Relaxed point defects in SnGe2O6 (C2/c)

Each is one defect in a periodic cell, named by the atoms that it adds and removes. Nearby atoms may have rearranged, and its site needn't be the most stable one. Unless it was free, the lattice is the bulk crystal's, which may come from another functional.

One O vacancy (Ge16O47Sn8), relaxed in HSE06:
71
Lattice="-10.0426 0 0.1674 -11.8291 9.0672 5.5 -8.256 9.0672 -5.1652" pbc="T T T"
O -14.645 8.945 -4.937
O -17.354 8.521 -4.346
Ge -11.7 8.259 -3.818
Ge -15.688 8.306 -3.71
Sn -18.757 10.001 -3.681
O -15.292 6.655 -3.455
O -20.397 11.102 -3.497
O -10.019 8.426 -3.217
O -12.743 9.076 -2.7
O -15.559 9.25 -2.269
O -10.561 4.493 -2.217
O -20.553 13.536 -2.089
O -13.294 5.14 -1.706
O -18.307 9.67 -1.657
O -23.275 14.192 -1.535
O -8.033 6.948 -1.406
O -13.049 11.487 -1.274
Sn -4.604 3.624 -1.246
Sn -9.592 8.132 -1.185
Ge -12.607 9.829 -1.151
Ge -17.583 14.268 -1.239
Ge -11.614 5.303 -1.102
Ge -7.638 5.291 -1.147
Ge -16.632 9.89 -1.065
O -6.161 2.437 -0.999
O -11.169 6.959 -0.958
Sn -14.603 12.683 -1.047
Ge -21.592 14.353 -0.951
O -16.221 11.545 -0.815
O -21.161 16.012 -0.794
O -5.946 5.14 -0.57
O -10.924 9.673 -0.553
O -15.934 14.229 -0.449
O -13.631 8.997 -0.031
O -18.615 13.61 0.034
O -8.685 4.689 0.117
O -16.452 8.986 0.398
O -11.479 4.545 0.457
O -21.469 13.583 0.597
O -14.219 3.904 0.963
O -19.181 8.454 1.008
O -24.211 12.975 1.141
O -13.947 6.611 1.418
O -18.973 11.181 1.419
O -9.116 2.338 1.501
Ge -12.548 3.7 1.536
Ge -13.491 8.267 1.528
Sn -15.533 5.445 1.621
Ge -17.497 8.301 1.597
Sn -20.524 9.98 1.643
Ge -18.543 12.84 1.593
O -23.975 15.667 1.574
Ge -8.632 3.989 1.729
Ge -22.529 12.806 1.731
Sn -25.575 14.521 1.749
O -17.085 6.651 1.857
O -22.103 11.143 1.87
O -6.851 3.958 2.128
O -11.807 8.435 2.118
O -16.867 12.996 2.224
O -14.509 9.121 2.637
O -19.572 13.536 2.821
O -17.323 9.188 3.068
O -20.06 9.655 3.67
O -9.833 6.859 3.786
Sn -11.334 8.115 4.136
O -14.848 11.511 4.092
Ge -14.377 9.857 4.195
Ge -18.38 9.85 4.265
O -12.691 9.683 4.788
O -15.403 8.988 5.288
